Relaxed structures: amorphous Fe77Ta10B7Si6

A learned potential made each cell by melting and quenching, and DFT then relaxed it at 0 K.

A cell of the glass, with its volume free (B7Fe75Si6Ta9), relaxed in r2SCAN:
97
Lattice="10.5213 0 0 0 10.5213 0 0 0 10.5213" pbc="T T T"
Fe 2.31 5.948 0.269
Fe 8.524 5.147 0.612
Fe 4.437 8.003 0.644
Fe 2.412 3.677 0.906
Fe 6.19 3.634 1.008
Fe 4.587 5.579 0.997
Fe 6.62 6.785 0.964
Ta 5.994 10 0.953
Fe 1.052 1.682 1.065
Fe 3.106 10.162 1.084
Fe 9.064 0.539 1.245
Fe 9.048 2.803 1.225
Si 8.319 8.891 1.382
B 1.149 7.126 1.473
Fe 9.591 7.06 1.725
Fe 6.805 1.587 2.133
Ta 0.413 9.47 2.083
Ta 0.273 4.693 2.252
Fe 2.809 8.1 2.421
Fe 4.364 1.457 2.45
B 4.78 7.131 2.49
Si 4.042 3.784 2.618
Fe 2.862 5.749 2.712
Si 7.91 5.936 2.835
Fe 6.626 8.052 2.904
Fe 2.195 0.532 3.072
Fe 4.633 9.531 3.148
B 5.805 3.031 3.241
Fe 10.44 1.597 3.284
Fe 5.693 5.396 3.351
Ta 8.062 3.433 3.461
Fe 0.815 7.335 3.479
Fe 1.958 3.089 3.584
Ta 8.24 0.033 3.656
Fe 8.97 8.071 3.819
B 3.802 0.455 4.332
Fe 5.928 1.225 4.436
Fe 9.64 5.825 4.394
B 2.538 6.953 4.498
Fe 4.554 7.405 4.569
Fe 1.346 5.249 4.682
Fe 2.625 9.046 4.81
Fe 0.244 9.777 4.766
Fe 3.677 4.898 4.868
Si 6.279 9.155 4.861
Fe 10.267 3.359 5.045
Fe 7.135 6.728 5.026
Fe 3.845 2.41 5.065
Fe 5.96 3.839 5.237
Fe 1.909 0.981 5.395
Fe 9.63 1.05 5.662
Fe 0.479 7.614 5.826
Si 7.796 2.423 5.858
Fe 8.283 4.812 5.974
Fe 8.433 8.707 6.022
Fe 4.403 10.309 6.14
B 9.072 6.732 6.213
Fe 7.173 0.105 6.393
Fe 1.795 3.411 6.377
Fe 5.409 5.912 6.435
Fe 2.743 6.369 6.541
Fe 5.633 1.901 6.827
Fe 0.175 5.42 6.773
Fe 5.65 8.381 6.993
Ta 1.901 9.449 7.277
Ta 4.107 3.931 7.361
Fe 0.709 1.275 7.469
Fe 9.851 3.268 7.642
Fe 6.921 4.008 7.58
Fe 7.345 6.787 7.577
Fe 3.367 1.298 7.725
Fe 9.54 10.111 7.691
B 7.574 8.959 7.941
Fe 9.702 7.757 7.969
Fe 7.971 1.579 8.053
Fe 1.483 7.251 8.392
Fe 5.939 0.137 8.603
Fe 1.788 4.914 8.568
Fe 9.051 5.402 8.556
Ta 4.036 6.738 8.81
Fe 1.832 2.633 9.124
Fe 5.769 2.694 9.106
Fe 3.909 9.555 9.189
Fe 6.087 8.246 9.361
Fe 6.383 5.378 9.489
Fe 1.66 0.222 9.604
Fe 9.896 1.446 9.649
Fe 8.153 3.455 9.596
Fe 8.136 9.901 9.66
Fe 4.015 4.234 9.776
Fe 8.29 7.408 9.883
Fe 10.336 9.069 10.066
Fe 0.099 3.942 10.177
Fe 0.06 6.48 10.209
Si 7.318 1.471 10.396
Ta 4.003 1.586 10.387
Fe 2.103 8.348 10.415

A cell of the glass, with its volume free (B7Fe78Si6Ta11), relaxed in r2SCAN:
102
Lattice="10.7369 0 0 0 10.7369 0 0 0 10.7369" pbc="T T T"
Fe 4.241 8.969 0.15
Fe 6.623 1.498 0.568
Fe 4.359 2.294 0.622
Fe 6.381 9.841 0.602
Fe 2.023 3.151 0.688
Ta 2.396 0.434 0.763
Fe 1.612 5.689 0.918
Ta 10.442 1.656 1.031
Fe 8.063 8.243 1.113
Fe 10.388 7.249 1.209
Fe 6.066 6.578 1.274
Fe 10.048 4.432 1.363
Fe 7.36 4.327 1.662
Si 3.757 7.327 1.669
Ta 3.975 4.683 1.838
Fe 10.39 9.672 1.806
Fe 1.941 8.746 1.975
Fe 8.239 2.252 2.189
Fe 4.122 9.887 2.447
Fe 8.149 10.565 2.409
B 1.437 1.989 2.482
Fe 5.734 2.863 2.458
Fe 3.44 2.103 2.825
Fe 1.342 4.038 2.788
Fe 8.13 6.257 2.79
Fe 6.384 8.483 2.864
Fe 10.547 6.073 3.119
Fe 2.138 6.523 3.204
Fe 1.601 0.11 3.287
Fe 5.908 0.567 3.26
Fe 8.913 8.307 3.496
Si 9.122 4.11 3.603
Fe 5.914 5.398 3.588
Fe 10.362 2.068 3.65
B 7.009 3.737 3.758
Fe 4.481 7.157 3.908
Fe 3.323 4.604 4.289
Ta 0.578 8.399 4.269
Fe 9.824 10.56 4.44
Fe 2.986 8.98 4.491
Fe 7.448 9.889 4.641
Fe 3.792 0.528 4.679
Ta 7.852 1.886 4.707
Fe 4.918 2.877 4.78
Ta 1.786 2.493 4.941
Si 0.98 5.108 4.929
Si 5.276 9.386 4.936
Fe 6.981 7.339 5.149
Fe 9.47 6.147 5.281
Fe 1.471 0.125 5.597
Fe 2.59 6.62 5.634
Fe 9.929 3.584 5.793
Ta 7.463 4.635 5.845
Fe 4.954 5.363 5.858
Fe 9.088 8.689 5.997
Fe 5.906 0.731 6.059
Fe 4.492 7.687 6.336
Fe 10.158 1.305 6.368
Fe 0.378 7.311 6.529
B 0.074 9.667 6.486
Si 8.092 0.137 6.597
Fe 2.984 4.069 6.763
Fe 2.3 8.987 6.835
Fe 5.575 3.041 6.986
Ta 3.48 1.421 7.138
Fe 0.666 5.094 7.256
Fe 6.791 8.946 7.319
Fe 4.668 9.951 7.415
Fe 7.916 2.348 7.494
Si 6.186 6.602 7.465
Fe 0.976 2.738 7.74
Ta 8.751 6.857 7.754
Fe 0.938 0.302 7.954
Fe 2.452 6.796 7.999
Fe 9.306 4.194 8.166
Fe 9.201 9.937 8.301
Fe 4.57 4.934 8.431
Fe 0.415 8.589 8.386
Fe 6.99 4.641 8.483
Fe 4.395 7.984 8.714
Fe 6.956 0.443 8.824
Fe 9.752 1.557 9.01
Fe 2.666 10.044 9.069
Fe 5.608 2.587 9.231
Fe 2.877 2.356 9.34
Fe 2.195 4.804 9.29
B 5.815 9.394 9.296
Fe 0.115 6.189 9.386
B 7.583 9.193 9.567
Fe 6.577 7.337 9.738
B 1.03 1.589 9.831
Fe 4.679 0.394 9.871
Fe 0.119 3.686 9.92
Fe 9.48 8.252 10.021
B 3.903 3.998 10.239
Fe 0.304 10.228 10.208
Fe 8.228 2.975 10.265
Ta 1.964 7.864 10.331
Fe 4.061 6.219 10.351
Fe 5.937 4.52 10.622
Ta 8.483 5.718 10.555
Fe 8.632 10.716 10.723

A cell of the glass, with its volume free (B7Fe75Si6Ta9), relaxed in r2SCAN:
97
Lattice="10.5219 0 0 0 10.5219 0 0 0 10.5219" pbc="T T T"
Fe 8.534 5.385 0.031
Fe 6.946 0.469 0.104
Fe 2.737 1.56 0.177
Fe 7.997 2.807 0.263
Fe 6.103 6.711 0.295
Fe 9.489 7.62 0.286
Fe 2.912 9.535 0.422
Fe 0.197 1.5 0.622
Fe 2.18 5.468 0.945
Si 7.392 8.47 0.925
Fe 9.185 10.089 0.989
Fe 4.591 0.558 1.198
Ta 10.206 4.03 1.195
Ta 4.005 3.508 1.323
Fe 6.46 4.562 1.341
Fe 0.814 9.056 1.531
Fe 6.129 2.23 1.931
Fe 4.503 6.01 1.95
Fe 4.922 8.651 1.865
Fe 0.305 6.63 2.022
Fe 2.598 7.554 2.121
Si 1.979 0.629 2.184
Fe 8.458 1.498 2.203
Fe 1.732 3.013 2.286
Fe 6.819 10.155 2.389
Fe 8.47 5.961 2.488
Fe 9.222 8.39 2.76
Fe 6.47 7.125 2.993
Fe 8.064 3.641 3.108
B 5.053 0.209 3.208
Fe 10.502 1.848 3.327
Fe 3.835 1.994 3.349
B 1.583 6.171 3.525
Fe 3.246 9.649 3.512
Fe 3.016 4.71 3.557
Fe 10.512 4.487 3.738
Fe 0.491 10.002 3.652
Ta 5.678 4.675 3.936
Ta 4.165 7.27 4.242
Ta 6.408 1.813 4.383
Fe 1.588 8.061 4.431
Ta 8.436 10.456 4.409
Fe 5.914 9.266 4.468
Fe 1.916 1.148 4.643
Fe 10.2 6.667 4.568
Si 7.951 7.733 4.697
Fe 9.209 2.731 5.025
Fe 8.206 5.339 4.958
Fe 1.635 3.365 5.093
Fe 4.34 0.492 5.237
B 10.433 0.545 5.388
Fe 4.131 3.182 5.516
Fe 10.013 8.804 5.454
Fe 1.829 5.72 5.554
B 6.51 0.176 6
Fe 7.035 3.609 6.04
Si 4.197 5.505 6.131
Fe 6.342 6.826 6.26
Fe 10.232 4.788 6.485
Fe 3.156 7.598 6.512
Ta 1.8 9.93 6.549
Fe 7.588 9.062 6.566
Fe 8.204 1.243 6.652
Fe 0.181 1.985 6.825
Fe 2.878 1.704 6.869
Fe 8.992 7.054 6.866
B 8.917 3.186 7.047
Ta 4.84 9.337 7.015
Fe 5.446 1.78 7.114
Fe 0.769 7.496 7.17
Fe 9.787 9.963 7.459
Fe 1.597 3.729 7.561
Fe 5.308 4.19 7.65
Fe 8.101 4.977 7.729
B 6.547 8.418 8.154
Fe 6.759 0.15 8.259
Fe 7.418 2.68 8.426
Ta 2.546 5.86 8.441
Fe 5.084 6.775 8.382
B 9.923 7.858 8.745
Fe 2.886 8.636 8.664
Fe 1.319 1.351 8.809
Fe 3.523 3.028 8.794
Fe 3.983 0.415 8.947
Fe 9.897 3.323 8.989
Fe 10.388 5.737 9.004
Fe 7.676 6.976 8.958
Fe 9.18 0.995 9.289
Fe 8.327 9.205 9.26
Si 6.583 4.679 9.505
Fe 0.486 9.636 9.558
Fe 5.509 2.328 9.902
Fe 5.423 9.023 9.85
Fe 4.379 5.022 10.025
Fe 1.603 3.639 10.088
Fe 1.283 7.433 10.181
Si 3.748 7.289 10.505

A cell of the glass, with its volume free (B7Fe79Si6Ta11), relaxed in r2SCAN:
103
Lattice="10.7823 0 0 0 10.7823 0 0 0 10.7823" pbc="T T T"
Ta 5.204 3.631 0.313
B 7.351 7.013 0.405
Fe 7.122 9.213 0.547
Ta 9.739 7.507 0.805
Fe 0.537 1.273 0.869
Fe 8.008 5.037 0.936
Ta 4.994 0.34 0.997
Fe 2.059 8.121 1.006
Fe 3.086 2.151 1.119
Fe 5.616 6.194 1.238
Fe 1.514 5.848 1.252
Fe 2.554 10.416 1.345
Fe 7.372 2.672 1.632
Si 0.186 9.728 1.746
Fe 4.615 8.446 1.751
Fe 9.138 0.8 1.921
Fe 3.556 4.534 1.964
Fe 1.243 3.379 2.074
Fe 9.696 3.01 2.368
Fe 10.287 5.414 2.416
B 6.322 9.455 2.401
Fe 7.202 7.493 2.457
Fe 8.643 9.339 2.542
Fe 6.894 0.587 2.7
Fe 6.049 4.406 2.665
Fe 3.262 6.747 2.764
Fe 4.89 2.245 2.929
Fe 2.588 1.075 3.198
Ta 0.509 7.577 3.238
B 9.029 7.17 3.329
B 2.977 3.096 3.374
Fe 4.669 10.427 3.498
Ta 8.248 4.911 3.681
Fe 1.707 5.009 3.748
Fe 5.508 6.372 3.745
Ta 2.648 9.134 3.678
Ta 0.124 0.318 3.939
B 10.547 4.131 4.055
Fe 6.845 2.917 4.435
Fe 4.316 4.383 4.395
Fe 6.64 9.238 4.423
Fe 8.408 0.475 4.491
Fe 1.248 2.648 4.491
Fe 9.043 8.804 4.817
Si 6.048 0.838 4.948
Fe 4.578 8.001 5.012
Fe 10.125 6.254 5.103
Fe 9.668 2.487 5.16
B 6.394 4.955 5.19
Fe 2.449 6.679 5.191
Fe 7.438 6.844 5.187
Fe 3.789 1.993 5.282
Fe 2.239 0.116 5.496
Fe 0.512 8.916 5.529
Fe 0.271 4.305 6.126
Fe 4.774 10.037 6.1
Fe 2.811 4.289 6.231
Fe 8.36 4.298 6.257
Fe 4.882 6 6.296
Fe 7.692 1.907 6.504
Fe 5.497 3.577 6.478
Si 2.691 8.676 6.478
Fe 9.692 0.158 6.642
Fe 7.292 10.271 6.61
Ta 1.1 1.86 6.927
Fe 9.021 7.721 6.932
Fe 0.811 7.029 7.031
Fe 5.371 1.281 7.201
Fe 6.556 8.045 7.176
Fe 6.992 5.671 7.538
Fe 1.002 10.013 7.601
Fe 2.975 6.306 7.84
Fe 9.911 5.59 7.891
Fe 3.378 10.725 7.868
Fe 3.318 2.601 7.975
Fe 9.691 2.893 8.018
Fe 4.403 8.373 8.025
Fe 1.421 4.46 8.252
B 5.185 6.512 8.387
Si 8.256 0.789 8.537
Fe 4.48 4.537 8.513
Ta 6.672 2.834 8.779
Fe 10.301 8.483 8.774
Fe 5.848 10.29 8.841
Fe 2.197 8.393 8.884
Fe 8.046 9.252 8.863
Fe 10.542 0.598 9.052
Si 8.411 4.525 9.3
Fe 8.465 6.904 9.408
Si 0.924 2.562 9.559
Fe 4.533 1.583 9.653
Fe 0.91 6.587 9.676
Fe 2.325 0.695 9.808
Fe 5.925 7.892 9.833
Fe 6.367 5.555 9.865
Fe 3.828 9.468 10.231
Fe 0.873 9.611 10.334
Fe 2.558 4.193 10.381
Fe 9.162 2.252 10.515
Ta 3.675 6.53 10.452
Fe 7.17 0.885 10.651
Ta 10.526 4.541 10.724
Fe 9.287 10.241 10.733
